Relaxed structures from a DFT study of Cr at the coincidence interface of Cu(111) with Al-terminated α-Al2O3(0001)

They can include metastable forms and reference structures, such as a clean host or a free molecule. Learned potentials proposed many of the starting structures, and made any amorphous part.

A periodic cell (Al32CrCu94O48, net moment 3.9 μB), relaxed in r2SCAN with the first 29 atoms held:
175
Lattice="8.8491 2.1896 0 -6.3208 6.5688 0 0 0 25.072" pbc="T T T"
O 0.329 1.472 20.946
O -5.209 5.547 20.946
O 1.09 8.306 20.946
O -2.054 2.278 20.986
O 4.766 2.576 20.965
O 2.378 3.343 20.965
O -0.176 3.919 20.971
O -2.837 4.761 20.971
O 4.236 5.027 20.965
O 1.584 5.838 20.986
O -0.777 6.645 20.971
O -3.319 7.209 20.986
Al 1.89 1.812 21.514
Al 6.335 2.918 21.514
Al -1.263 5.108 21.515
Al 3.155 6.215 21.514
Cu -2.489 2.88 23.58
Cu 0.013 2.957 23.582
Cu -3.765 5.079 23.582
Cu 1.279 5.161 23.58
Cu -2.58 7.284 23.58
Cu -0.038 7.289 23.582
Cu 2.517 2.939 23.73
Cu 5.046 2.898 23.73
Cu 3.817 5.109 23.73
Cu 1.235 0.764 23.788
Cu 7.571 2.875 23.788
Cu 2.574 7.307 23.788
Cu -1.263 5.108 23.91
Cu -1.24 2.216 0.642
Cu -3.766 6.545 0.642
Cu 1.246 6.567 0.645
Cu 1.258 2.207 0.684
Cu 3.787 2.183 0.657
Cu 6.323 2.166 0.685
Cu -2.548 4.342 0.681
Cu 0.058 4.373 0.68
Cu 2.542 4.395 0.656
Cu 5.081 4.368 0.656
Cu -6.312 6.569 0.726
Cu -1.27 6.613 0.682
Cu 3.827 6.575 0.682
Cu 0.016 1.464 2.737
Cu 2.54 1.451 2.711
Cu 5.066 1.468 2.739
Cu 3.811 3.647 2.713
Cu 6.347 3.646 2.71
Cu -1.243 3.654 2.715
Cu 1.295 3.65 2.735
Cu -5.035 5.835 2.733
Cu -2.509 5.832 2.716
Cu 0.011 5.839 2.718
Cu 2.543 5.844 2.709
Cu 5.07 5.827 2.732
Cu 1.275 8.024 2.738
Cu 1.287 0.727 4.79
Cu -2.499 2.917 4.777
Cu 0.02 2.922 4.777
Cu 2.555 2.919 4.78
Cu 5.08 2.921 4.786
Cu 7.607 2.921 4.793
Cu -3.77 5.113 4.779
Cu -1.242 5.112 4.785
Cu 1.288 5.117 4.779
Cu 3.82 5.108 4.775
Cu -2.511 7.296 4.782
Cu 0.022 7.297 4.788
Cu 2.548 7.295 4.79
Cu 1.289 2.191 6.828
Cu 3.808 2.19 6.844
Cu -2.508 4.388 6.826
Cu 0.026 4.379 6.829
Cu 2.576 4.398 6.824
Cu 5.1 4.37 6.842
Cu -6.295 6.561 6.845
Cu -1.233 6.573 6.843
Cu 3.823 6.57 6.837
Cu -1.237 2.191 6.859
Cu 6.351 2.19 6.85
Cu -3.767 6.573 6.864
Cu 1.291 6.568 6.871
Cu 1.346 3.682 8.831
Cu 0.04 1.434 8.891
Cu 2.531 1.462 8.945
Cu 5.056 1.476 8.876
Cu -1.271 3.671 8.886
Cu 3.845 3.655 8.882
Cu -5.037 5.83 8.906
Cu 0.033 5.795 8.914
Cu 5.098 5.808 8.867
Cu -2.473 5.865 8.902
Cu 2.573 5.862 8.948
Cu 1.303 8.036 8.925
Cu 6.384 3.636 8.966
Cu -3.73 5.02 10.815
Cu -0.055 7.322 10.816
Cr 0.113 2.988 10.869
Cu 2.599 2.964 10.934
Cu 5.102 2.895 10.983
Cu 3.864 5.119 10.969
Cu 1.311 0.677 11.055
Cu -2.502 2.901 11.084
Cu 7.658 2.883 11.113
Cu -1.259 5.16 11.075
Cu 1.336 5.168 11.081
Cu -2.521 7.326 11.085
Cu 2.575 7.333 11.095
Cu -3.777 6.052 12.843
Cu 0.837 6.847 12.847
Cu -0.908 2.405 12.886
Cu 3.805 3.646 12.862
Al 8.848 2.189 13.642
Al 1.248 4.35 13.634
Al -1.874 7.667 13.649
Al 5.657 5.489 13.651
O 3.367 2.268 14.345
O 0.744 2.843 14.308
O -4.242 4.49 14.309
O 2.802 4.7 14.34
O 0.205 5.543 14.349
O -0.319 7.989 14.313
O -1.06 1.146 14.406
O -1.639 3.606 14.37
O 5.196 3.97 14.355
O -2.379 6.163 14.355
O -4.781 6.907 14.363
O 2.052 7.257 14.376
Al 1.887 1.835 15.29
Al 6.305 2.903 15.307
Al -1.265 5.106 15.297
Al 3.168 6.195 15.293
Al -0.64 2.549 15.643
Al 3.786 3.646 15.631
Al -3.795 5.841 15.63
Al 0.632 6.926 15.63
O 2.876 0.807 16.546
O 4.937 2.573 16.545
O 2.282 3.187 16.539
O -0.285 4.085 16.548
O -2.644 4.768 16.547
O 4.144 5.18 16.541
O 1.787 5.858 16.548
O -0.872 6.467 16.546
O 3.555 7.561 16.546
O 0.52 1.486 16.551
O 7.293 1.888 16.556
O 6.706 4.273 16.558
Al 1.262 4.378 17.464
Al 5.687 5.472 17.465
Al -1.9 7.659 17.463
Al 2.526 8.754 17.456
Al 1.895 1.823 17.904
Al 6.318 2.917 17.912
Al -1.266 5.107 17.909
Al 3.159 6.201 17.905
O -0.977 1.037 18.761
O 3.448 2.129 18.767
O 0.853 3.017 18.76
O -1.778 3.61 18.769
O 5.277 4.11 18.769
O -4.135 4.319 18.76
O 2.649 4.703 18.766
O 0.288 5.412 18.768
O -2.306 6.3 18.768
O -4.933 6.892 18.758
O 2.116 7.391 18.759
O -0.514 7.985 18.762
Al -0.635 2.553 19.801
Al 3.792 3.648 19.81
Al -3.791 5.84 19.8
Al 0.634 6.93 19.801
Al 4.431 1.1 20.039
Al 1.266 4.369 20.039
Al 5.681 5.476 20.04
Al -6.32 6.568 20.024

A periodic cell (Al32CrCu94O48, net moment 4.1 μB), relaxed in r2SCAN with the first 29 atoms held:
175
Lattice="8.8491 2.1896 0 -6.3208 6.5688 0 0 0 25.072" pbc="T T T"
O 0.329 1.472 20.946
O -5.209 5.547 20.946
O 1.09 8.306 20.946
O -2.054 2.278 20.986
O 4.766 2.576 20.965
O 2.378 3.343 20.965
O -0.176 3.919 20.971
O -2.837 4.761 20.971
O 4.236 5.027 20.965
O 1.584 5.838 20.986
O -0.777 6.645 20.971
O -3.319 7.209 20.986
Al 1.89 1.812 21.514
Al 6.335 2.918 21.514
Al -1.263 5.108 21.515
Al 3.155 6.215 21.514
Cu -2.489 2.88 23.58
Cu 0.013 2.957 23.582
Cu -3.765 5.079 23.582
Cu 1.279 5.161 23.58
Cu -2.58 7.284 23.58
Cu -0.038 7.289 23.582
Cu 2.517 2.939 23.73
Cu 5.046 2.898 23.73
Cu 3.817 5.109 23.73
Cu 1.235 0.764 23.788
Cu 7.571 2.875 23.788
Cu 2.574 7.307 23.788
Cu -1.263 5.108 23.91
Cu -1.249 2.213 0.647
Cu -3.775 6.542 0.647
Cu 1.237 6.565 0.647
Cu 1.249 2.205 0.688
Cu 3.778 2.181 0.66
Cu 6.316 2.164 0.687
Cu -2.556 4.34 0.686
Cu 0.048 4.37 0.686
Cu 2.532 4.394 0.66
Cu 5.072 4.366 0.66
Cu -6.319 6.567 0.73
Cu -1.279 6.61 0.686
Cu 3.818 6.572 0.688
Cu 2.524 1.445 2.716
Cu 0 1.46 2.744
Cu 5.049 1.463 2.743
Cu -1.26 3.648 2.725
Cu 1.277 3.644 2.743
Cu 3.792 3.643 2.717
Cu 6.33 3.641 2.716
Cu -5.051 5.829 2.744
Cu -2.525 5.826 2.725
Cu -0.007 5.832 2.725
Cu 2.525 5.84 2.716
Cu 5.051 5.82 2.743
Cu 1.259 8.018 2.743
Cu 1.265 0.72 4.8
Cu -2.525 2.909 4.79
Cu -0.004 2.915 4.793
Cu 2.53 2.911 4.789
Cu 5.053 2.916 4.789
Cu 7.583 2.915 4.8
Cu -3.791 5.101 4.794
Cu -1.266 5.101 4.801
Cu 1.261 5.108 4.792
Cu 3.787 5.098 4.789
Cu -2.535 7.286 4.791
Cu -0.004 7.288 4.793
Cu 2.523 7.29 4.8
Cu 1.259 2.181 6.846
Cu 3.775 2.178 6.849
Cu 6.315 2.179 6.846
Cu 2.528 4.381 6.85
Cu 5.059 4.361 6.85
Cu 3.788 6.559 6.845
Cu -1.27 2.183 6.878
Cu -2.533 4.373 6.856
Cu -0.008 4.368 6.856
Cu -3.796 6.558 6.877
Cu -1.267 6.557 6.857
Cu 1.256 6.559 6.877
Cu 2.523 8.749 6.858
Cu 0.006 1.434 8.915
Cu 5.018 1.454 8.876
Cu 3.786 3.635 8.892
Cu -1.298 3.657 8.942
Cu 1.282 3.661 8.876
Cu -5.079 5.822 8.916
Cu -2.502 5.839 8.943
Cu -0.01 5.791 8.942
Cu 5.06 5.795 8.876
Cu 1.263 8.032 8.916
Cu 2.498 1.442 8.954
Cu 6.332 3.617 8.955
Cu 2.53 5.85 8.951
Cu 0.087 2.938 10.822
Cu -3.815 4.999 10.827
Cu -0.079 7.346 10.824
Cu 2.511 2.936 10.964
Cu 5.032 2.878 10.962
Cu 3.819 5.092 10.958
Cu 1.245 0.674 11.084
Cu -2.548 2.854 11.075
Cu 7.624 2.914 11.085
Cu 1.31 5.109 11.076
Cu -2.569 7.323 11.074
Cu 2.495 7.318 11.081
Cr -1.269 5.094 11.479
Cu -0.845 2.473 12.848
Cu -3.752 6.052 12.849
Cu 0.803 6.785 12.848
Cu 3.791 3.645 12.858
Al 4.454 1.101 13.635
Al 1.259 4.346 13.637
Al 5.666 5.491 13.636
Al 2.53 8.755 13.625
O 3.374 2.266 14.342
O 0.757 2.844 14.313
O 5.198 3.973 14.341
O -4.232 4.487 14.314
O 2.808 4.7 14.342
O -0.315 7.987 14.313
O -1.062 1.163 14.355
O -1.631 3.62 14.362
O 0.208 5.531 14.363
O -2.367 6.168 14.363
O -4.779 6.904 14.355
O 2.051 7.252 14.354
Al 1.894 1.832 15.288
Al 6.314 2.91 15.288
Al -1.263 5.106 15.315
Al 3.171 6.199 15.288
Al -0.632 2.55 15.628
Al 3.793 3.647 15.629
Al -3.793 5.838 15.629
Al 0.635 6.932 15.628
O 2.879 0.805 16.543
O 0.522 1.484 16.542
O 7.302 1.896 16.541
O 4.945 2.574 16.539
O 2.288 3.186 16.539
O 6.712 4.276 16.543
O 4.147 5.181 16.539
O 1.789 5.86 16.543
O 3.555 7.562 16.542
O -0.283 4.082 16.55
O -2.641 4.77 16.55
O -0.866 6.469 16.55
Al 1.266 4.379 17.462
Al 5.691 5.471 17.462
Al -1.897 7.662 17.462
Al 2.529 8.756 17.454
Al 1.897 1.824 17.903
Al 6.321 2.917 17.903
Al -1.263 5.107 17.915
Al 3.162 6.202 17.903
O -0.975 1.038 18.756
O 3.45 2.13 18.765
O 0.854 3.016 18.759
O -1.776 3.609 18.768
O 5.28 4.11 18.765
O -4.133 4.319 18.759
O 2.65 4.704 18.764
O 0.291 5.412 18.769
O -2.304 6.301 18.769
O -4.932 6.893 18.756
O 2.117 7.392 18.756
O -0.511 7.987 18.759
Al -0.634 2.553 19.801
Al 3.793 3.648 19.81
Al -3.791 5.84 19.801
Al 0.635 6.931 19.801
Al 4.432 1.1 20.039
Al 1.267 4.369 20.039
Al 5.681 5.476 20.039
Al -6.32 6.568 20.023

A slab (Al32CrCu94O48, net moment 3.6 μB), relaxed in r2SCAN with the first 29 atoms held:
175
Lattice="8.8491 2.1896 0 -6.3208 6.5688 0 0 0 36.88" pbc="T T F"
O 0.33 1.472 13.375
O -2.054 2.278 13.415
O 4.767 2.576 13.393
O 2.378 3.343 13.393
O -0.175 3.919 13.4
O -2.837 4.761 13.4
O 4.237 5.027 13.393
O -5.208 5.547 13.375
O 1.584 5.838 13.415
O -0.777 6.645 13.4
O -3.318 7.209 13.415
O 1.09 8.306 13.375
Al 1.89 1.812 13.943
Al 6.336 2.918 13.943
Al -1.263 5.108 13.944
Al 3.155 6.215 13.943
Cu -2.489 2.88 16.008
Cu 0.013 2.957 16.011
Cu -3.764 5.079 16.011
Cu 1.28 5.161 16.008
Cu -2.579 7.284 16.008
Cu -0.038 7.289 16.011
Cu 1.235 0.764 16.216
Cu 2.517 2.939 16.158
Cu 5.047 2.898 16.158
Cu 7.571 2.875 16.216
Cu 3.818 5.109 16.158
Cu 2.575 7.307 16.216
Cu -1.263 5.108 16.338
Al -3.159 3.284 6.5
Al 1.266 4.379 6.5
Al -6.319 6.568 6.5
Al -1.895 7.663 6.5
O -1.109 1.205 6.766
O 3.316 2.3 6.766
O 0.777 2.815 6.766
O -1.56 3.643 6.767
O 5.201 3.909 6.766
O -4.268 4.489 6.766
O 2.864 4.737 6.766
O 0.155 5.583 6.768
O -2.383 6.099 6.768
O -4.72 6.927 6.766
O 2.041 7.194 6.766
O -0.297 8.021 6.766
Al 1.898 1.824 7.718
Al 6.322 2.919 7.718
Al -1.263 5.108 7.72
Al 3.162 6.203 7.718
Al -0.631 2.554 7.954
Al 3.794 3.649 7.954
Al -3.791 5.838 7.954
Al 0.633 6.933 7.954
O 2.886 0.793 8.974
O 0.511 1.485 8.972
O 7.309 1.888 8.972
O 4.935 2.58 8.975
O 2.298 3.195 8.975
O -0.276 4.077 8.976
O 6.721 4.29 8.974
O -2.649 4.77 8.976
O 4.149 5.171 8.975
O 1.775 5.863 8.974
O -0.863 6.478 8.976
O 3.561 7.573 8.972
Al -3.159 3.284 9.879
Al 1.265 4.378 9.879
Al -6.319 6.568 9.873
Al -1.894 7.663 9.879
Al 1.899 1.825 10.303
Al 6.32 2.919 10.303
Al -1.263 5.108 10.306
Al 3.162 6.201 10.303
O -0.982 1.035 11.194
O 3.445 2.126 11.203
O 0.86 3.013 11.196
O -1.775 3.619 11.204
O 5.287 4.108 11.203
O -4.139 4.317 11.196
O 2.65 4.712 11.203
O 0.284 5.409 11.204
O -2.297 6.297 11.204
O -4.931 6.902 11.194
O 2.124 7.388 11.194
O -0.51 7.995 11.196
Al -0.633 2.554 12.204
Al 3.794 3.649 12.213
Al -3.79 5.84 12.204
Al 0.634 6.931 12.204
Al -6.319 6.568 12.437
Al 4.433 1.099 12.451
Al 1.266 4.37 12.451
Al 5.683 5.476 12.451
Cu -1.25 2.211 18.143
Cu -3.777 6.538 18.14
Cu 1.235 6.561 18.144
Cu 1.247 2.202 18.185
Cu 3.777 2.177 18.158
Cu 6.316 2.16 18.185
Cu -2.559 4.335 18.182
Cu 0.048 4.367 18.183
Cu 2.532 4.392 18.159
Cu 5.071 4.361 18.158
Cu -1.282 6.606 18.186
Cu 3.815 6.569 18.186
Cu 2.528 8.753 18.235
Cu 2.519 1.437 20.213
Cu -0.004 1.455 20.246
Cu 5.047 1.456 20.242
Cu -1.26 3.643 20.22
Cu 1.275 3.64 20.241
Cu 3.791 3.635 20.218
Cu 6.331 3.635 20.213
Cu -5.053 5.821 20.248
Cu -2.534 5.818 20.22
Cu -0.01 5.827 20.227
Cu 2.52 5.836 20.218
Cu 5.049 5.811 20.239
Cu 1.256 8.009 20.249
Cu 1.255 0.711 22.303
Cu -2.524 2.903 22.28
Cu -0.004 2.912 22.293
Cu 2.525 2.9 22.285
Cu 5.056 2.906 22.287
Cu 7.581 2.903 22.307
Cu -3.798 5.082 22.298
Cu -1.277 5.095 22.297
Cu 1.255 5.103 22.294
Cu 3.78 5.092 22.288
Cu -2.541 7.274 22.283
Cu -0.011 7.278 22.304
Cu 2.52 7.282 22.315
Cu 1.25 2.17 24.349
Cu 3.785 2.163 24.329
Cu 2.513 4.363 24.345
Cu 5.059 4.366 24.33
Cu -1.259 2.177 24.36
Cu 6.313 2.163 24.363
Cu -2.539 4.351 24.367
Cu -0.02 4.375 24.352
Cu -3.809 6.53 24.354
Cu -1.284 6.548 24.368
Cu 3.78 6.54 24.374
Cu 1.252 6.557 24.393
Cu 2.513 8.741 24.393
Cu 2.513 1.41 26.375
Cu 5.029 1.425 26.412
Cu -1.265 3.627 26.435
Cu 1.224 3.637 26.387
Cu 3.796 3.632 26.358
Cu 6.34 3.63 26.384
Cu -5.083 5.793 26.438
Cu -2.549 5.803 26.427
Cu -0.02 5.833 26.443
Cu 2.516 5.794 26.447
Cu 5.048 5.799 26.428
Cu -0.002 1.448 26.465
Cu 1.246 8.016 26.486
Cr 2.508 2.893 28.425
Cu 5.096 2.886 28.358
Cu 1.236 0.624 28.488
Cu -2.528 2.92 28.47
Cu -3.794 5.078 28.475
Cu -1.28 5.082 28.479
Cu 1.2 5.127 28.497
Cu 3.82 5.118 28.526
Cu -2.539 7.229 28.516
Cu 2.504 7.237 28.524
Cu -0.033 7.294 28.542
Cu -0.053 2.891 28.581
Cu 7.605 2.896 28.579
Cu 6.038 3.624 30.338
Cu 1.442 2.064 30.422
Cu 3.923 2.343 30.395
Cu 2.47 4.313 30.407

A slab (Al32CrCu94O48, net moment 4.3 μB), relaxed in r2SCAN with the first 29 atoms held:
175
Lattice="8.8491 2.1896 0 -6.3208 6.5688 0 0 0 36.88" pbc="T T F"
O 0.33 1.472 13.375
O -2.054 2.278 13.415
O 4.767 2.576 13.393
O 2.378 3.343 13.393
O -0.175 3.919 13.4
O -2.837 4.761 13.4
O 4.237 5.027 13.393
O -5.208 5.547 13.375
O 1.584 5.838 13.415
O -0.777 6.645 13.4
O -3.318 7.209 13.415
O 1.09 8.306 13.375
Al 1.89 1.812 13.943
Al 6.336 2.918 13.943
Al -1.263 5.108 13.944
Al 3.155 6.215 13.943
Cu -2.489 2.88 16.008
Cu 0.013 2.957 16.011
Cu -3.764 5.079 16.011
Cu 1.28 5.161 16.008
Cu -2.579 7.284 16.008
Cu -0.038 7.289 16.011
Cu 1.235 0.764 16.216
Cu 2.517 2.939 16.158
Cu 5.047 2.898 16.158
Cu 7.571 2.875 16.216
Cu 3.818 5.109 16.158
Cu 2.575 7.307 16.216
Cu -1.263 5.108 16.338
Al -3.159 3.283 6.5
Al 1.266 4.379 6.5
Al -6.319 6.568 6.5
Al -1.895 7.663 6.5
O -1.109 1.205 6.766
O 3.316 2.299 6.766
O 0.777 2.815 6.766
O -1.56 3.643 6.767
O 5.201 3.909 6.766
O -4.268 4.488 6.766
O 2.864 4.737 6.766
O 0.155 5.583 6.767
O -2.383 6.099 6.767
O -4.721 6.927 6.766
O 2.041 7.194 6.766
O -0.297 8.021 6.766
Al 1.898 1.824 7.717
Al 6.322 2.919 7.718
Al -1.263 5.108 7.72
Al 3.162 6.203 7.718
Al -0.631 2.554 7.954
Al 3.794 3.649 7.954
Al -3.791 5.838 7.954
Al 0.633 6.933 7.954
O 2.886 0.793 8.974
O 0.511 1.485 8.972
O 7.309 1.888 8.972
O 4.935 2.58 8.975
O 2.298 3.195 8.975
O -0.276 4.077 8.976
O 6.721 4.29 8.974
O -2.649 4.77 8.976
O 4.149 5.171 8.975
O 1.775 5.863 8.974
O -0.863 6.478 8.976
O 3.561 7.573 8.972
Al -3.159 3.284 9.879
Al 1.265 4.378 9.879
Al -6.319 6.568 9.873
Al -1.894 7.663 9.879
Al 1.899 1.825 10.303
Al 6.32 2.919 10.303
Al -1.263 5.108 10.305
Al 3.162 6.201 10.303
O -0.982 1.035 11.194
O 3.445 2.126 11.203
O 0.86 3.013 11.196
O -1.775 3.619 11.204
O 5.287 4.108 11.203
O -4.139 4.317 11.196
O 2.65 4.712 11.203
O 0.284 5.409 11.204
O -2.297 6.297 11.204
O -4.931 6.902 11.194
O 2.124 7.388 11.194
O -0.51 7.995 11.196
Al -0.633 2.554 12.204
Al 3.794 3.648 12.213
Al -3.79 5.84 12.204
Al 0.634 6.931 12.204
Al -6.319 6.568 12.437
Al 4.433 1.099 12.451
Al 1.267 4.37 12.451
Al 5.683 5.476 12.451
Cu -1.25 2.209 18.144
Cu -3.775 6.536 18.142
Cu 1.235 6.56 18.143
Cu 1.248 2.201 18.183
Cu 3.777 2.176 18.157
Cu 6.316 2.16 18.185
Cu -2.557 4.335 18.184
Cu 0.047 4.365 18.184
Cu 2.532 4.39 18.159
Cu 5.072 4.361 18.159
Cu -1.28 6.606 18.187
Cu 3.816 6.568 18.185
Cu 2.529 8.751 18.234
Cu 2.52 1.435 20.211
Cu -0.002 1.452 20.244
Cu 5.048 1.455 20.243
Cu -1.262 3.639 20.225
Cu 1.276 3.635 20.238
Cu 3.793 3.633 20.218
Cu 6.33 3.634 20.216
Cu -5.05 5.817 20.245
Cu -2.528 5.817 20.225
Cu -0.009 5.823 20.226
Cu 2.521 5.833 20.215
Cu 5.051 5.813 20.244
Cu 1.257 8.007 20.246
Cu 1.259 0.705 22.3
Cu -2.53 2.9 22.294
Cu -0.002 2.906 22.288
Cu 2.527 2.895 22.286
Cu 5.055 2.906 22.294
Cu 7.581 2.9 22.299
Cu -3.791 5.085 22.306
Cu -1.274 5.089 22.306
Cu 1.257 5.094 22.29
Cu 3.782 5.088 22.286
Cu -2.541 7.276 22.286
Cu -0.012 7.274 22.296
Cu 2.524 7.277 22.305
Cu 1.256 2.16 24.343
Cu 3.785 2.164 24.348
Cu 2.52 4.353 24.345
Cu -1.261 2.173 24.351
Cu 6.311 2.156 24.354
Cu -2.538 4.349 24.392
Cu -0.014 4.358 24.354
Cu 5.047 4.359 24.353
Cu -3.799 6.539 24.374
Cu -1.293 6.549 24.363
Cu 1.255 6.548 24.365
Cu 3.791 6.535 24.361
Cu 2.517 8.735 24.371
Cu -0.006 1.448 26.432
Cu 2.523 1.421 26.416
Cu 5.029 1.422 26.433
Cu 1.232 3.612 26.382
Cu 3.781 3.618 26.407
Cu 6.337 3.623 26.371
Cu -5.067 5.781 26.406
Cu -0.043 5.831 26.384
Cu 2.534 5.794 26.412
Cu 1.26 8.002 26.44
Cu -1.256 3.613 26.453
Cu -2.554 5.808 26.477
Cu 5.04 5.775 26.463
Cu 1.188 5.148 28.345
Cu 1.2 0.598 28.41
Cu 2.468 2.922 28.381
Cu 5.12 2.91 28.37
Cu -2.503 2.92 28.486
Cu 7.611 2.886 28.501
Cu -3.826 5.014 28.491
Cu -1.255 5.061 28.49
Cu 2.526 7.221 28.488
Cu 0.018 7.287 28.486
Cu 3.754 5.034 28.645
Cu 0.015 2.874 28.676
Cr -2.567 7.28 28.829
Cu 6.221 3.611 30.335
Cu 1.821 4.199 30.34
Cu 1.716 1.804 30.36
Cu 3.878 2.977 30.382

A slab (Al32CrCu94O48, net moment 4.4 μB), relaxed in r2SCAN with the first 29 atoms held:
175
Lattice="8.8491 2.1896 0 -6.3208 6.5688 0 0 0 36.88" pbc="T T F"
O 0.33 1.472 13.375
O -2.054 2.278 13.415
O 4.767 2.576 13.393
O 2.378 3.343 13.393
O -0.175 3.919 13.4
O -2.837 4.761 13.4
O 4.237 5.027 13.393
O -5.208 5.547 13.375
O 1.584 5.838 13.415
O -0.777 6.645 13.4
O -3.318 7.209 13.415
O 1.09 8.306 13.375
Al 1.89 1.812 13.943
Al 6.336 2.918 13.943
Al -1.263 5.108 13.944
Al 3.155 6.215 13.943
Cu -2.489 2.88 16.008
Cu 0.013 2.957 16.011
Cu -3.764 5.079 16.011
Cu 1.28 5.161 16.008
Cu -2.579 7.284 16.008
Cu -0.038 7.289 16.011
Cu 1.235 0.764 16.216
Cu 2.517 2.939 16.158
Cu 5.047 2.898 16.158
Cu 7.571 2.875 16.216
Cu 3.818 5.109 16.158
Cu 2.575 7.307 16.216
Cu -1.263 5.108 16.338
Al -3.159 3.283 6.5
Al 1.266 4.379 6.5
Al -6.319 6.568 6.5
Al -1.895 7.663 6.5
O -1.109 1.205 6.766
O 3.316 2.299 6.766
O 0.777 2.815 6.766
O -1.56 3.643 6.767
O 5.201 3.909 6.766
O -4.268 4.488 6.766
O 2.864 4.737 6.766
O 0.155 5.583 6.767
O -2.383 6.099 6.768
O -4.721 6.927 6.766
O 2.041 7.194 6.766
O -0.297 8.021 6.766
Al 1.898 1.824 7.718
Al 6.322 2.919 7.718
Al -1.263 5.108 7.72
Al 3.162 6.203 7.718
Al -0.631 2.554 7.954
Al 3.794 3.649 7.954
Al -3.791 5.838 7.954
Al 0.633 6.933 7.954
O 2.886 0.793 8.974
O 0.511 1.485 8.972
O 7.309 1.888 8.972
O 4.935 2.58 8.975
O 2.298 3.195 8.975
O -0.276 4.077 8.976
O 6.721 4.29 8.974
O -2.649 4.77 8.976
O 4.149 5.171 8.975
O 1.775 5.863 8.974
O -0.863 6.478 8.976
O 3.561 7.573 8.972
Al -3.159 3.284 9.879
Al 1.265 4.378 9.879
Al -6.319 6.568 9.873
Al -1.894 7.663 9.879
Al 1.899 1.825 10.303
Al 6.32 2.919 10.303
Al -1.263 5.108 10.305
Al 3.162 6.201 10.303
O -0.982 1.035 11.194
O 3.445 2.126 11.204
O 0.86 3.013 11.196
O -1.775 3.619 11.204
O 5.287 4.108 11.203
O -4.139 4.317 11.196
O 2.65 4.712 11.203
O 0.284 5.409 11.204
O -2.297 6.297 11.204
O -4.931 6.902 11.194
O 2.124 7.388 11.194
O -0.51 7.995 11.196
Al -0.633 2.554 12.204
Al 3.794 3.649 12.213
Al -3.79 5.84 12.204
Al 0.634 6.931 12.204
Al -6.319 6.568 12.437
Al 4.433 1.099 12.451
Al 1.267 4.37 12.451
Al 5.683 5.476 12.451
Cu -1.25 2.211 18.142
Cu -3.777 6.54 18.143
Cu 1.235 6.563 18.141
Cu 1.248 2.203 18.184
Cu 3.776 2.179 18.16
Cu 6.314 2.162 18.186
Cu -2.558 4.338 18.183
Cu 0.048 4.369 18.183
Cu 2.532 4.393 18.159
Cu 5.07 4.364 18.159
Cu -1.282 6.61 18.185
Cu 3.816 6.572 18.184
Cu 2.528 8.755 18.236
Cu 2.518 1.44 20.216
Cu -0.004 1.458 20.247
Cu 5.045 1.458 20.246
Cu -1.261 3.643 20.219
Cu 1.275 3.641 20.24
Cu 3.792 3.639 20.221
Cu 6.329 3.637 20.214
Cu -5.053 5.826 20.249
Cu -2.532 5.823 20.223
Cu -0.009 5.832 20.221
Cu 2.522 5.84 20.214
Cu 5.048 5.819 20.239
Cu 1.253 8.011 20.247
Cu 1.254 0.716 22.312
Cu -2.529 2.905 22.279
Cu -0.004 2.914 22.294
Cu 2.525 2.902 22.29
Cu 5.053 2.909 22.293
Cu 7.579 2.905 22.304
Cu -3.801 5.096 22.3
Cu -1.271 5.099 22.29
Cu 1.257 5.108 22.284
Cu 3.782 5.1 22.287
Cu -2.545 7.279 22.294
Cu -0.014 7.282 22.305
Cu 2.517 7.287 22.31
Cu 3.781 2.167 24.349
Cu -2.539 4.368 24.339
Cu -0.007 4.376 24.346
Cu 2.516 4.369 24.337
Cu 5.051 4.365 24.337
Cu -1.267 2.173 24.352
Cu 1.251 2.173 24.36
Cu 6.314 2.169 24.365
Cu -3.816 6.548 24.387
Cu -1.285 6.55 24.367
Cu 1.248 6.56 24.384
Cu 3.775 6.559 24.367
Cu 2.515 8.739 24.395
Cu 2.507 1.436 26.439
Cu 5.047 1.433 26.412
Cu -1.283 3.64 26.379
Cu 1.242 3.637 26.386
Cu 3.787 3.63 26.375
Cu 6.317 3.626 26.402
Cu -2.554 5.82 26.43
Cu -0.019 5.819 26.44
Cu 2.504 5.808 26.429
Cu 5.055 5.825 26.375
Cu -0.004 1.426 26.452
Cu -5.079 5.814 26.497
Cu 1.255 8.009 26.474
Cu 5.063 2.849 28.439
Cu -2.516 2.899 28.438
Cu -0.102 2.922 28.412
Cu 2.496 2.984 28.384
Cu 3.846 5.149 28.394
Cu 7.535 2.89 28.529
Cu -3.763 5.059 28.501
Cu -1.291 5.095 28.478
Cu 1.19 5.081 28.536
Cu 2.493 7.215 28.548
Cu -2.49 7.255 28.49
Cu -0.004 7.263 28.51
Cr 1.272 0.719 28.818
Cu 5.089 4.284 30.325
Cu 3.573 2.304 30.353
Cu 1.158 2.855 30.386
Cu 2.714 4.641 30.387
